Relaxed surfaces of Y5Cu2 (C2/c)

Miller indices refer to the conventional cell with roughly a = 16.5 Å, b = 6.6 Å, c = 6.9 Å, beta = 95.9°. A slab's termination, or an adsorbate's site, needn't be the most stable one. Unless it was free, the lattice is the bulk crystal's, which may come from another functional.

A (11-2) slab with H added as an adsorbate (Cu12HY30), relaxed in r2SCAN with the first 21 atoms held:
43
Lattice="8.9202 0 0 -3.3963 13.7875 0 0 0 23.3562" pbc="T T F"
Cu 3.918 12.731 6.382
Y -1.736 12.507 6.6
Y 5.156 1.255 6.825
Cu 4.238 4.072 6.751
Y 1.715 2.55 7.21
Y 5.207 6.678 7.223
Y -0.678 8.929 7.354
Y 4.748 10.175 7.539
Y 7.403 3.911 7.626
Y 1.666 6.069 7.848
Y 1.611 11.639 7.914
Cu 2.349 8.795 8.211
Cu 2.968 0.364 8.3
Y 8.133 0.344 8.513
Y 4.207 3.9 9.436
Cu 0.616 4.006 9.512
Cu -2.252 9.367 9.562
Y -1.377 6.607 9.912
Y -1.415 11.968 10.108
Y 5.065 0.333 10.266
Y 4.217 7.945 10.256
Y 0.923 9.265 10.563
Y 1.756 1.662 10.671
Y 4.007 11.433 10.796
Y 7.296 3.003 11.033
Cu 8.277 0.219 11.439
Cu 5.306 5.65 11.503
Y 1.667 5.709 11.527
Y -2.192 9.24 12.332
Cu 2.985 9.293 12.59
Cu 3.659 0.834 12.667
Y 1.032 11.783 13.012
Y 4.246 3.554 13.072
Y 7.442 5.714 13.314
Y -2.116 13.229 13.367
Y 6.607 0.628 13.61
Y 0.709 2.932 13.705
Y 4.192 7.113 13.698
Y 0.769 8.378 14.025
Cu 1.685 5.547 14.2
Y 4.295 10.998 14.272
Cu -1.322 10.661 14.439
H 2.605 12.442 14.476

A (11-2) slab with CH3 added as an adsorbate (CCu12H3Y30), relaxed in r2SCAN with the first 21 atoms held:
46
Lattice="8.9202 0 0 -3.3963 13.7875 0 0 0 23.3562" pbc="T T F"
Cu 3.918 12.731 6.382
Y -1.736 12.507 6.6
Y 5.156 1.255 6.825
Cu 4.238 4.072 6.751
Y 1.715 2.55 7.21
Y 5.207 6.678 7.223
Y -0.678 8.929 7.354
Y 4.748 10.175 7.539
Y 7.403 3.911 7.626
Y 1.666 6.069 7.848
Y 1.611 11.639 7.914
Cu 2.349 8.795 8.211
Cu 2.968 0.364 8.3
Y 8.133 0.344 8.513
Y 4.207 3.9 9.436
Cu 0.616 4.006 9.512
Cu -2.252 9.367 9.562
Y -1.377 6.607 9.912
Y -1.415 11.968 10.108
Y 5.065 0.333 10.266
Y 4.217 7.945 10.256
Y 0.926 9.251 10.573
Y 1.793 1.669 10.683
Y 4.011 11.438 10.853
Y 7.304 3.007 11.013
Cu 8.345 0.241 11.406
Cu 5.317 5.62 11.39
Y 1.677 5.68 11.534
Y -2.181 9.204 12.333
Cu 2.977 9.257 12.575
Cu 3.696 0.848 12.696
Y 0.969 11.737 12.944
Y 4.36 3.604 13.142
Y 7.341 5.656 13.376
Y -2.106 13.221 13.397
Y 6.664 0.641 13.524
Y 0.716 2.913 13.701
Y 4.192 7.015 13.69
Y 0.762 8.371 14.059
Cu 1.555 5.569 14.196
Y 4.359 10.82 14.311
Cu -1.352 10.636 14.45
C 5.401 5.137 15.156
H 4.969 4.181 15.506
H 6.41 5.09 15.612
H 4.886 5.856 15.822

A (11-2) slab with CH3 added as an adsorbate (CCu12H3Y30), relaxed in r2SCAN with the first 21 atoms held:
46
Lattice="8.9202 0 0 -3.3963 13.7875 0 0 0 23.3562" pbc="T T F"
Cu 3.918 12.731 6.382
Y -1.736 12.507 6.6
Y 5.156 1.255 6.825
Cu 4.238 4.072 6.751
Y 1.715 2.55 7.21
Y 5.207 6.678 7.223
Y -0.678 8.929 7.354
Y 4.748 10.175 7.539
Y 7.403 3.911 7.626
Y 1.666 6.069 7.848
Y 1.611 11.639 7.914
Cu 2.349 8.795 8.211
Cu 2.968 0.364 8.3
Y 8.133 0.344 8.513
Y 4.207 3.9 9.436
Cu 0.616 4.006 9.512
Cu -2.252 9.367 9.562
Y -1.377 6.607 9.912
Y -1.415 11.968 10.108
Y 5.065 0.333 10.266
Y 4.217 7.945 10.256
Y 0.922 9.271 10.572
Y 1.782 1.653 10.675
Y 4.02 11.446 10.878
Y 7.303 3.007 11.013
Cu 8.324 0.256 11.4
Cu 5.316 5.633 11.492
Y 1.673 5.716 11.521
Y -2.175 9.184 12.322
Cu 2.979 9.232 12.567
Cu 3.662 0.776 12.692
Y 0.988 11.766 12.986
Y 4.266 3.507 13.057
Y 7.451 5.688 13.308
Y -2.174 13.277 13.432
Y 6.737 0.683 13.565
Y 0.688 2.875 13.699
Y 4.184 7.035 13.693
Y 0.782 8.371 14.051
Cu 1.65 5.513 14.2
Y 4.365 10.715 14.32
Cu -1.367 10.672 14.406
C -0.046 0.999 15.312
H 8.137 0.305 15.755
H 0.9 0.656 15.777
H -0.253 1.94 15.859

A (30-1) slab with H added as an adsorbate (Cu16HY40), relaxed in r2SCAN with the first 28 atoms held:
57
Lattice="6.5813 0 0 0 25.0921 0 0 0 23.0053" pbc="T T F"
Y 3.53 8.856 6.491
Y 6.342 21.402 6.491
Y 0.801 11.879 6.672
Y 2.489 24.425 6.672
Y 6.015 1.404 6.801
Y 3.857 13.95 6.801
Cu 4.701 11.315 6.988
Cu 5.171 23.861 6.988
Cu 5.326 4.263 7.078
Cu 4.546 16.809 7.078
Y 0.53 6.491 7.214
Y 2.76 19.037 7.214
Y 2.638 3.203 7.383
Y 0.653 15.749 7.383
Y 3.917 6.262 8.787
Cu 2.1 8.531 8.835
Y 6.01 9.368 8.775
Y 5.955 18.809 8.787
Cu 1.19 21.077 8.835
Y 3.862 21.914 8.775
Cu 1.33 1.293 8.953
Cu 1.96 13.839 8.953
Y 2.977 11.206 9.116
Y 0.314 23.752 9.116
Y 6.291 3.657 9.526
Y 3.581 16.203 9.526
Y 4.027 0.606 9.623
Y 5.845 13.152 9.623
Y 0.778 6.751 10.915
Y 2.552 19.303 10.873
Y 3.038 3.697 10.969
Y 0.296 16.249 10.979
Y 3.654 8.695 11.393
Y 6.265 21.254 11.392
Cu 4.663 6.062 11.481
Cu 5.25 18.614 11.553
Y 0.613 1.126 11.73
Cu 4.491 11.386 11.658
Y 2.657 13.626 11.728
Y 2.713 23.105 11.739
Cu 5.385 23.937 11.667
Y 0.567 10.497 11.755
Y 3.938 16.701 13.116
Y 5.905 4.277 13.227
Y 3.815 0.929 13.288
Y 6.049 13.403 13.286
Cu 1.997 3.148 13.395
Cu 1.251 15.64 13.428
Cu 1.872 8.514 13.491
Cu 1.396 21.156 13.525
Y 2.854 5.931 13.704
Y 0.571 18.51 13.699
Y 4.076 20.57 13.818
Y 5.778 7.868 13.903
Y 3.081 10.978 14.004
Y 0.215 23.609 14.015
H 4.933 5.862 14.634

A (30-1) slab with H added as an adsorbate (Cu16HY40), relaxed in r2SCAN with the first 28 atoms held:
57
Lattice="6.5813 0 0 0 25.0921 0 0 0 23.0053" pbc="T T F"
Y 3.53 8.856 6.491
Y 6.342 21.402 6.491
Y 0.801 11.879 6.672
Y 2.489 24.425 6.672
Y 6.015 1.404 6.801
Y 3.857 13.95 6.801
Cu 4.701 11.315 6.988
Cu 5.171 23.861 6.988
Cu 5.326 4.263 7.078
Cu 4.546 16.809 7.078
Y 0.53 6.491 7.214
Y 2.76 19.037 7.214
Y 2.638 3.203 7.383
Y 0.653 15.749 7.383
Y 3.917 6.262 8.787
Cu 2.1 8.531 8.835
Y 6.01 9.368 8.775
Y 5.955 18.809 8.787
Cu 1.19 21.077 8.835
Y 3.862 21.914 8.775
Cu 1.33 1.293 8.953
Cu 1.96 13.839 8.953
Y 2.977 11.206 9.116
Y 0.314 23.752 9.116
Y 6.291 3.657 9.526
Y 3.581 16.203 9.526
Y 4.027 0.606 9.623
Y 5.845 13.152 9.623
Y 0.749 6.739 10.861
Y 2.545 19.308 10.885
Y 3.002 3.697 10.979
Y 0.286 16.255 10.979
Y 3.597 8.694 11.382
Y 6.261 21.249 11.387
Cu 5.24 18.617 11.547
Cu 4.63 6.057 11.55
Cu 4.5 11.371 11.649
Y 0.627 1.092 11.715
Y 2.648 13.624 11.727
Y 2.715 23.091 11.718
Cu 5.388 23.92 11.672
Y 0.593 10.55 11.753
Y 5.937 4.138 13.116
H 1.398 12.202 13.132
Y 3.921 16.721 13.126
Y 6.028 13.476 13.244
Y 3.823 0.861 13.291
Cu 2.037 3.087 13.431
Cu 1.255 15.677 13.414
Cu 1.923 8.611 13.541
Cu 1.402 21.146 13.512
Y 2.726 5.953 13.702
Y 0.542 18.519 13.706
Y 5.813 8.003 13.773
Y 4.083 20.609 13.827
Y 3.164 11.035 14.008
Y 0.244 23.6 14.013

A (30-1) slab with CH3 added as an adsorbate (CCu16H3Y40), relaxed in r2SCAN with the first 28 atoms held:
60
Lattice="6.5813 0 0 0 25.0921 0 0 0 23.0053" pbc="T T F"
Y 3.53 8.856 6.491
Y 6.342 21.402 6.491
Y 0.801 11.879 6.672
Y 2.489 24.425 6.672
Y 6.015 1.404 6.801
Y 3.857 13.95 6.801
Cu 4.701 11.315 6.988
Cu 5.171 23.861 6.988
Cu 5.326 4.263 7.078
Cu 4.546 16.809 7.078
Y 0.53 6.491 7.214
Y 2.76 19.037 7.214
Y 2.638 3.203 7.383
Y 0.653 15.749 7.383
Y 3.917 6.262 8.787
Cu 2.1 8.531 8.835
Y 6.01 9.368 8.775
Y 5.955 18.809 8.787
Cu 1.19 21.077 8.835
Y 3.862 21.914 8.775
Cu 1.33 1.293 8.953
Cu 1.96 13.839 8.953
Y 2.977 11.206 9.116
Y 0.314 23.752 9.116
Y 6.291 3.657 9.526
Y 3.581 16.203 9.526
Y 4.027 0.606 9.623
Y 5.845 13.152 9.623
Y 0.777 6.745 10.91
Y 2.55 19.303 10.874
Y 3.043 3.698 10.969
Y 0.295 16.245 10.978
Y 3.632 8.694 11.392
Y 6.263 21.254 11.392
Cu 4.666 6.071 11.488
Cu 5.249 18.613 11.552
Y 0.609 1.126 11.733
Y 0.564 10.513 11.742
Cu 4.486 11.374 11.668
Y 2.659 13.622 11.73
Y 2.717 23.104 11.744
Cu 5.386 23.939 11.666
Y 3.941 16.7 13.117
Y 5.91 4.274 13.212
Y 3.808 0.942 13.289
Y 6.046 13.4 13.291
Cu 1.988 3.166 13.386
Cu 1.251 15.637 13.426
Cu 1.852 8.504 13.477
Cu 1.397 21.15 13.522
Y 2.859 5.937 13.708
Y 0.571 18.505 13.7
Y 4.078 20.562 13.822
Y 5.761 7.878 13.886
Y 3.066 10.963 14.008
Y 0.209 23.601 14.016
C 4.959 5.765 15.355
H 5.562 4.88 15.633
H 4.028 5.574 15.923
H 5.44 6.539 15.984

A (20-1) slab with O added as an adsorbate (Cu8OY20), relaxed in r2SCAN with the first 14 atoms held:
29
Lattice="6.5813 0 0 3.2907 10.2065 0 0 0 24.9344" pbc="T T F"
Y 5.863 8.015 6.403
Cu 7.823 5.937 6.521
Y 7.181 3.011 6.989
Y 3.944 4.973 7.199
Y 3.921 1.129 7.282
Cu 1.27 0.266 7.496
Y 2.715 8.276 7.732
Y 7.029 5.876 9.102
Cu 5.327 3.542 9.151
Y 6.264 0.99 9.794
Y 5.865 9.256 9.8
Y 2.622 3.002 9.924
Cu 8.535 8.644 10.382
Y 3.732 6.336 10.556
Y 6.15 3.877 11.903
Cu 1.337 1.562 12.041
Y 7.231 7.2 12.447
Y 4 0.922 12.684
Y 3.594 9.19 12.683
Y 2.885 4.334 13.331
Cu 4.539 6.657 13.339
Y 0.685 1.941 14.697
Cu 8.646 9.986 14.919
Y 5.971 5.295 15.343
Y 5.962 8.908 15.252
Y 2.489 7.136 15.523
Cu 2.167 4.15 15.922
O 6.953 7.134 15.88
Y 4.111 2.142 16.027

A (20-1) slab with O added as an adsorbate (Cu8OY20), relaxed in r2SCAN with the first 14 atoms held:
29
Lattice="6.5813 0 0 3.2907 10.2065 0 0 0 24.9344" pbc="T T F"
Y 5.863 8.015 6.403
Cu 7.823 5.937 6.521
Y 7.181 3.011 6.989
Y 3.944 4.973 7.199
Y 3.921 1.129 7.282
Cu 1.27 0.266 7.496
Y 2.715 8.276 7.732
Y 7.029 5.876 9.102
Cu 5.327 3.542 9.151
Y 6.264 0.99 9.794
Y 5.865 9.256 9.8
Y 2.622 3.002 9.924
Cu 8.535 8.644 10.382
Y 3.732 6.336 10.556
Y 6.136 3.898 11.91
Cu 1.329 1.593 12.068
Y 7.331 7.209 12.533
Y 4.005 0.91 12.666
Y 3.642 9.227 12.651
Cu 4.622 6.616 13.138
Y 2.883 4.31 13.315
Y 7.099 1.923 14.726
Cu 8.559 9.862 14.942
Y 5.844 5.366 15.416
Y 5.885 8.873 15.36
Y 2.878 7.141 15.561
Cu 1.95 4.285 15.822
Y 3.901 2.193 15.98
O 4.925 7.164 16.244

A (11-2) slab with O added as an adsorbate (Cu12OY30), relaxed in r2SCAN with the first 21 atoms held:
43
Lattice="8.9202 0 0 -3.3963 13.7875 0 0 0 23.3562" pbc="T T F"
Cu 3.918 12.731 6.382
Y -1.736 12.507 6.6
Y 5.156 1.255 6.825
Cu 4.238 4.072 6.751
Y 1.715 2.55 7.21
Y 5.207 6.678 7.223
Y -0.678 8.929 7.354
Y 4.748 10.175 7.539
Y 7.403 3.911 7.626
Y 1.666 6.069 7.848
Y 1.611 11.639 7.914
Cu 2.349 8.795 8.211
Cu 2.968 0.364 8.3
Y 8.133 0.344 8.513
Y 4.207 3.9 9.436
Cu 0.616 4.006 9.512
Cu -2.252 9.367 9.562
Y -1.377 6.607 9.912
Y -1.415 11.968 10.108
Y 5.065 0.333 10.266
Y 4.217 7.945 10.256
Y 0.913 9.274 10.58
Y 1.785 1.67 10.659
Y 4.009 11.411 10.829
Y 7.288 3.002 11.026
Cu 8.288 0.26 11.443
Cu 5.303 5.643 11.499
Y 1.668 5.708 11.523
Y -2.213 9.257 12.356
Cu 3.643 0.82 12.646
Cu 2.961 9.269 12.597
Y 4.229 3.551 13.062
Y 0.996 11.739 13.148
Y 7.435 5.693 13.311
Y -2.126 13.187 13.325
Y 6.6 0.588 13.649
Y 0.708 2.905 13.672
Y 4.196 7.091 13.699
Y 0.756 8.316 14.036
Cu 1.691 5.51 14.193
O 2.722 12.407 14.314
Y 4.218 10.918 14.422
Cu -1.395 10.618 14.521

A (11-2) slab with O added as an adsorbate (Cu12OY30), relaxed in r2SCAN with the first 21 atoms held:
43
Lattice="8.9202 0 0 -3.3963 13.7875 0 0 0 23.3562" pbc="T T F"
Cu 3.918 12.731 6.382
Y -1.736 12.507 6.6
Y 5.156 1.255 6.825
Cu 4.238 4.072 6.751
Y 1.715 2.55 7.21
Y 5.207 6.678 7.223
Y -0.678 8.929 7.354
Y 4.748 10.175 7.539
Y 7.403 3.911 7.626
Y 1.666 6.069 7.848
Y 1.611 11.639 7.914
Cu 2.349 8.795 8.211
Cu 2.968 0.364 8.3
Y 8.133 0.344 8.513
Y 4.207 3.9 9.436
Cu 0.616 4.006 9.512
Cu -2.252 9.367 9.562
Y -1.377 6.607 9.912
Y -1.415 11.968 10.108
Y 5.065 0.333 10.266
Y 4.217 7.945 10.256
Y 0.927 9.254 10.568
Y 1.79 1.669 10.679
Y 4.008 11.445 10.838
Y 7.305 3.005 10.999
Cu 5.318 5.605 11.321
Cu 8.346 0.24 11.406
Y 1.692 5.682 11.517
Y -2.187 9.231 12.319
Cu 2.958 9.289 12.565
Cu 3.684 0.846 12.696
Y 0.968 11.745 12.94
Y 4.383 3.641 13.239
Y -2.106 13.218 13.399
Y 6.666 0.638 13.522
Y 7.301 5.623 13.454
Y 0.721 2.886 13.697
Y 4.166 7.033 13.775
Y 0.748 8.383 14.049
Cu 1.508 5.575 14.19
O 5.34 5.301 14.254
Y 4.347 10.858 14.295
Cu -1.353 10.629 14.448

A (30-1) slab with O added as an adsorbate (Cu16OY40), relaxed in r2SCAN with the first 28 atoms held:
57
Lattice="6.5813 0 0 0 25.0921 0 0 0 23.0053" pbc="T T F"
Y 3.53 8.856 6.491
Y 6.342 21.402 6.491
Y 0.801 11.879 6.672
Y 2.489 24.425 6.672
Y 6.015 1.404 6.801
Y 3.857 13.95 6.801
Cu 4.701 11.315 6.988
Cu 5.171 23.861 6.988
Cu 5.326 4.263 7.078
Cu 4.546 16.809 7.078
Y 0.53 6.491 7.214
Y 2.76 19.037 7.214
Y 2.638 3.203 7.383
Y 0.653 15.749 7.383
Y 3.917 6.262 8.787
Cu 2.1 8.531 8.835
Y 6.01 9.368 8.775
Y 5.955 18.809 8.787
Cu 1.19 21.077 8.835
Y 3.862 21.914 8.775
Cu 1.33 1.293 8.953
Cu 1.96 13.839 8.953
Y 2.977 11.206 9.116
Y 0.314 23.752 9.116
Y 6.291 3.657 9.526
Y 3.581 16.203 9.526
Y 4.027 0.606 9.623
Y 5.845 13.152 9.623
Y 0.768 6.748 10.873
Y 2.547 19.311 10.888
Y 3.01 3.689 10.971
Y 0.271 16.24 10.971
Y 3.653 8.704 11.397
Y 6.262 21.259 11.384
Cu 5.249 18.628 11.546
Cu 4.641 6.048 11.55
Y 0.63 1.097 11.715
Cu 4.525 11.384 11.687
Y 2.717 23.096 11.714
Cu 5.39 23.926 11.672
Y 0.615 10.532 11.76
Y 2.67 13.611 11.78
Y 5.923 4.128 13.124
Y 3.947 16.766 13.144
O 1.366 12.195 13.175
Y 3.822 0.86 13.294
Y 6.144 13.439 13.33
Cu 2.039 3.086 13.421
Cu 1.274 15.768 13.384
Cu 1.911 8.553 13.501
Cu 1.409 21.164 13.51
Y 2.725 5.93 13.711
Y 0.556 18.55 13.723
Y 5.833 7.907 13.815
Y 4.091 20.616 13.825
Y 3.014 11.074 14.031
Y 0.247 23.613 14.014

A (30-1) slab with O added as an adsorbate (Cu16OY40), relaxed in r2SCAN with the first 28 atoms held:
57
Lattice="6.5813 0 0 0 25.0921 0 0 0 23.0053" pbc="T T F"
Y 3.53 8.856 6.491
Y 6.342 21.402 6.491
Y 0.801 11.879 6.672
Y 2.489 24.425 6.672
Y 6.015 1.404 6.801
Y 3.857 13.95 6.801
Cu 4.701 11.315 6.988
Cu 5.171 23.861 6.988
Cu 5.326 4.263 7.078
Cu 4.546 16.809 7.078
Y 0.53 6.491 7.214
Y 2.76 19.037 7.214
Y 2.638 3.203 7.383
Y 0.653 15.749 7.383
Y 3.917 6.262 8.787
Cu 2.1 8.531 8.835
Y 6.01 9.368 8.775
Y 5.955 18.809 8.787
Cu 1.19 21.077 8.835
Y 3.862 21.914 8.775
Cu 1.33 1.293 8.953
Cu 1.96 13.839 8.953
Y 2.977 11.206 9.116
Y 0.314 23.752 9.116
Y 6.291 3.657 9.526
Y 3.581 16.203 9.526
Y 4.027 0.606 9.623
Y 5.845 13.152 9.623
Y 0.826 6.741 10.898
Y 2.549 19.301 10.876
Y 3.046 3.674 10.984
Y 0.297 16.245 10.98
Cu 4.685 6.035 11.403
Y 3.665 8.702 11.381
Y 6.26 21.25 11.39
Cu 5.248 18.61 11.553
Y 0.595 1.114 11.73
Y 0.567 10.491 11.748
Cu 4.489 11.381 11.67
Y 2.658 13.613 11.735
Y 2.709 23.096 11.733
Cu 5.38 23.927 11.665
Y 3.935 16.698 13.115
Y 3.786 0.897 13.302
Y 5.879 4.243 13.338
Y 6.041 13.389 13.285
Cu 1.982 3.116 13.392
Cu 1.858 8.436 13.433
Cu 1.244 15.631 13.429
Cu 1.395 21.143 13.518
Y 0.566 18.501 13.701
Y 2.868 5.857 13.79
Y 4.077 20.568 13.821
Y 5.753 7.756 13.965
Y 3.054 10.931 14.002
Y 0.217 23.598 14.013
O 4.934 5.85 14.473

A (20-1) slab with N added as an adsorbate (Cu8NY20), relaxed in RPBE with the first 19 atoms held:
29
Lattice="6.6596 0 0 3.3298 10.3183 0 0 0 25.0663" pbc="T T F"
Cu 7.876 6.017 6.442
Y 5.884 8.131 6.449
Y 7.263 3.074 7.025
Y 3.946 1.213 7.243
Y 3.937 5.043 7.24
Cu 1.243 0.28 7.489
Y 9.326 8.385 7.759
Y 7.135 5.959 9.133
Cu 5.395 3.62 9.195
Y 6.286 1.003 9.829
Y 5.934 9.38 9.793
Y 2.645 3.041 9.972
Cu 8.643 8.72 10.471
Y 3.794 6.406 10.586
Y 6.196 3.913 11.98
Cu 1.347 1.598 12.095
Y 7.344 7.277 12.594
Y 3.703 9.315 12.737
Y 4.056 0.938 12.773
Y 2.904 4.339 13.411
Cu 4.538 6.686 13.368
Y 0.762 1.993 14.798
Cu 8.856 10.135 15.048
Y 6.057 9.034 15.348
Y 6.087 5.341 15.402
Y 2.58 7.237 15.626
N 7.11 7.214 15.658
Y 4.193 2.156 16.112
Cu 2.262 4.219 16.131

A (20-1) slab with N added as an adsorbate (Cu8NY20), relaxed in RPBE with the first 19 atoms held:
29
Lattice="6.6596 0 0 3.3298 10.3183 0 0 0 25.0663" pbc="T T F"
Cu 7.876 6.017 6.442
Y 5.884 8.131 6.449
Y 7.263 3.074 7.025
Y 3.946 1.213 7.243
Y 3.937 5.043 7.24
Cu 1.243 0.28 7.489
Y 9.326 8.385 7.759
Y 7.135 5.959 9.133
Cu 5.395 3.62 9.195
Y 6.286 1.003 9.829
Y 5.934 9.38 9.793
Y 2.645 3.041 9.972
Cu 8.643 8.72 10.471
Y 3.794 6.406 10.586
Y 6.196 3.913 11.98
Cu 1.347 1.598 12.095
Y 7.344 7.277 12.594
Y 3.703 9.315 12.737
Y 4.056 0.938 12.773
Cu 4.627 6.698 13.379
Y 2.875 4.419 13.472
Y 0.853 1.906 14.805
N 2.92 1.071 14.94
Cu 9.084 9.992 15.231
Y 6.165 5.275 15.322
Y 6.153 9.212 15.305
Y 2.816 7.25 15.573
Y 4.222 2.124 16.221
Cu 2.22 4.381 16.193

A (20-1) slab with N added as an adsorbate (Cu8NY20), relaxed in RPBE with the first 19 atoms held:
29
Lattice="6.6596 0 0 3.3298 10.3183 0 0 0 25.0663" pbc="T T F"
Cu 7.876 6.017 6.442
Y 5.884 8.131 6.449
Y 7.263 3.074 7.025
Y 3.946 1.213 7.243
Y 3.937 5.043 7.24
Cu 1.243 0.28 7.489
Y 9.326 8.385 7.759
Y 7.135 5.959 9.133
Cu 5.395 3.62 9.195
Y 6.286 1.003 9.829
Y 5.934 9.38 9.793
Y 2.645 3.041 9.972
Cu 8.643 8.72 10.471
Y 3.794 6.406 10.586
Y 6.196 3.913 11.98
Cu 1.347 1.598 12.095
Y 7.344 7.277 12.594
Y 3.703 9.315 12.737
Y 4.056 0.938 12.773
Cu 4.592 6.732 13.343
Y 2.943 4.275 13.416
N 5.051 3.136 14.181
Y 7.127 1.913 14.718
Cu 8.705 9.919 15.068
Y 5.893 5.111 15.192
Y 5.992 9.064 15.294
Y 2.693 7.155 15.542
Y 4.081 2.257 15.976
Cu 1.954 4.254 16.046

A (11-2) slab with N added as an adsorbate (Cu12NY30), relaxed in RPBE with the first 25 atoms held:
43
Lattice="9.0214 0 0 -3.3999 13.9533 0 0 0 23.5123" pbc="T T F"
Cu 3.957 12.858 6.281
Y -1.68 12.634 6.61
Cu 4.268 4.097 6.718
Y 5.165 1.237 6.869
Y 1.709 2.539 7.252
Y 5.268 6.761 7.271
Y -0.684 9.042 7.403
Y 4.853 10.325 7.612
Y 7.446 3.904 7.666
Y 1.672 6.119 7.928
Y 1.653 11.777 7.99
Cu 2.39 8.906 8.215
Cu 2.976 0.343 8.391
Y 8.188 0.275 8.531
Y 4.239 3.93 9.483
Cu 0.59 4.033 9.55
Cu -2.29 9.432 9.641
Y -1.417 6.634 9.957
Y -1.429 12.09 10.163
Y 5.107 0.341 10.35
Y 4.239 7.996 10.321
Y 1.724 1.664 10.691
Y 0.856 9.319 10.663
Y 3.992 11.523 10.849
Y 7.38 3.026 11.056
Cu 8.348 0.211 11.454
Cu 5.325 5.686 11.55
Y 1.658 5.673 11.665
Y -2.228 9.351 12.471
Cu 2.968 9.341 12.636
Cu 3.634 0.762 12.789
Y 0.942 11.842 13.024
Y 4.606 3.494 13.176
Y 7.448 5.535 13.413
Y -2.246 13.269 13.425
N 7.106 3.118 13.501
Y 6.726 0.834 13.668
Y 0.39 2.843 13.809
Y 4.197 7.13 13.812
Y 0.789 8.397 14.16
Cu 1.657 5.531 14.41
Y 4.299 10.929 14.42
Cu -1.384 10.717 14.715

A (11-2) slab with N added as an adsorbate (Cu12NY30), relaxed in RPBE with the first 25 atoms held:
43
Lattice="9.0214 0 0 -3.3999 13.9533 0 0 0 23.5123" pbc="T T F"
Cu 3.957 12.858 6.281
Y -1.68 12.634 6.61
Cu 4.268 4.097 6.718
Y 5.165 1.237 6.869
Y 1.709 2.539 7.252
Y 5.268 6.761 7.271
Y -0.684 9.042 7.403
Y 4.853 10.325 7.612
Y 7.446 3.904 7.666
Y 1.672 6.119 7.928
Y 1.653 11.777 7.99
Cu 2.39 8.906 8.215
Cu 2.976 0.343 8.391
Y 8.188 0.275 8.531
Y 4.239 3.93 9.483
Cu 0.59 4.033 9.55
Cu -2.29 9.432 9.641
Y -1.417 6.634 9.957
Y -1.429 12.09 10.163
Y 5.107 0.341 10.35
Y 4.239 7.996 10.321
Y 1.724 1.664 10.691
Y 0.856 9.319 10.663
Y 3.992 11.523 10.849
Y 7.38 3.026 11.056
Cu 8.358 0.272 11.451
Y 1.662 5.729 11.635
Cu 5.345 5.674 11.586
Y -2.273 9.366 12.482
Cu 2.96 9.27 12.641
Cu 3.555 0.781 12.757
Y 4.264 3.534 13.106
Y 1.029 11.831 13.202
Y 7.512 5.724 13.407
Y -2.2 13.246 13.39
Y 6.654 0.565 13.739
Y 0.716 2.853 13.727
Y 4.212 7.1 13.814
Y 0.749 8.364 14.143
N 2.876 12.472 14.19
Cu 1.67 5.519 14.377
Y 4.197 10.901 14.63
Cu -1.406 10.693 14.748

A (100) slab with N added as an adsorbate (Cu4NY10), relaxed in RPBE with the first 8 atoms held:
15
Lattice="6.6596 0 0 0 6.9927 0 0 0 22.5963" pbc="T T F"
Y 6.143 3.438 6.572
Y 0.517 6.934 6.572
Cu 5.382 1.379 8.229
Cu 1.278 4.875 8.229
Y 2.68 2.371 8.414
Y 3.979 5.867 8.414
Y 6.148 3.424 10.048
Y 0.511 6.921 10.048
Y 4.096 1.031 11.693
Y 2.878 4.394 11.675
Cu 1.345 1.941 11.797
Cu 5.578 5.548 11.945
N 4.708 3.174 11.98
Y 6.181 3.323 13.52
Y 0.816 6.879 13.525

A (100) slab with N added as an adsorbate (Cu4NY10), relaxed in RPBE with the first 8 atoms held:
15
Lattice="6.6596 0 0 0 6.9927 0 0 0 22.5963" pbc="T T F"
Y 6.143 3.438 6.572
Y 0.517 6.934 6.572
Cu 5.382 1.379 8.229
Cu 1.278 4.875 8.229
Y 2.68 2.371 8.414
Y 3.979 5.867 8.414
Y 6.148 3.424 10.048
Y 0.511 6.921 10.048
Y 4.016 0.996 11.552
Cu 1.292 1.922 11.777
Cu 5.289 5.509 11.774
Y 2.653 4.456 12.046
Y 6.363 3.527 13.625
Y 0.596 6.881 13.634
N 1.291 4.909 13.709

A (20-1) slab with H2O added as an adsorbate (Cu8H2OY20), relaxed in r2SCAN with the first 14 atoms held:
31
Lattice="6.5813 0 0 3.2907 10.2065 0 0 0 24.9344" pbc="T T F"
Y 5.863 8.015 6.403
Cu 7.823 5.937 6.521
Y 7.181 3.011 6.989
Y 3.944 4.973 7.199
Y 3.921 1.129 7.282
Cu 1.27 0.266 7.496
Y 2.715 8.276 7.732
Y 7.029 5.876 9.102
Cu 5.327 3.542 9.151
Y 6.264 0.99 9.794
Y 5.865 9.256 9.8
Y 2.622 3.002 9.924
Cu 8.535 8.644 10.382
Y 3.732 6.336 10.556
Y 6.145 3.859 11.866
Cu 1.345 1.555 12.042
Y 7.227 7.206 12.516
Y 4.014 0.956 12.613
Y 3.596 9.212 12.646
Y 2.83 4.343 13.329
Cu 4.538 6.671 13.318
Y 7.16 1.91 14.692
Cu 8.596 9.953 14.98
Y 5.951 5.165 15.177
Y 5.934 9.096 15.206
Y 2.703 7.231 15.464
Cu 2.063 4.297 15.923
Y 3.999 2.166 16.005
H 3.601 9.379 16.714
O 4.233 8.618 16.997
H 4.321 8.638 17.961

A (20-1) slab with H2O added as an adsorbate (Cu8H2OY20), relaxed in r2SCAN with the first 14 atoms held:
31
Lattice="6.5813 0 0 3.2907 10.2065 0 0 0 24.9344" pbc="T T F"
Y 5.863 8.015 6.403
Cu 7.823 5.937 6.521
Y 7.181 3.011 6.989
Y 3.944 4.973 7.199
Y 3.921 1.129 7.282
Cu 1.27 0.266 7.496
Y 2.715 8.276 7.732
Y 7.029 5.876 9.102
Cu 5.327 3.542 9.151
Y 6.264 0.99 9.794
Y 5.865 9.256 9.8
Y 2.622 3.002 9.924
Cu 8.535 8.644 10.382
Y 3.732 6.336 10.556
Y 6.142 3.872 11.872
Cu 1.344 1.561 12.059
Y 7.247 7.222 12.519
Y 4.013 0.95 12.643
Y 3.613 9.211 12.631
Y 2.837 4.333 13.334
Cu 4.543 6.659 13.273
Y 7.119 1.925 14.691
Cu 8.606 9.907 14.94
Y 5.906 5.226 15.221
Y 5.931 9.122 15.163
Y 2.701 7.193 15.443
Cu 1.994 4.271 15.914
Y 3.971 2.206 16.148
H 5.445 0.512 17.577
O 5.162 1.354 18.013
H 5.987 1.854 18.144
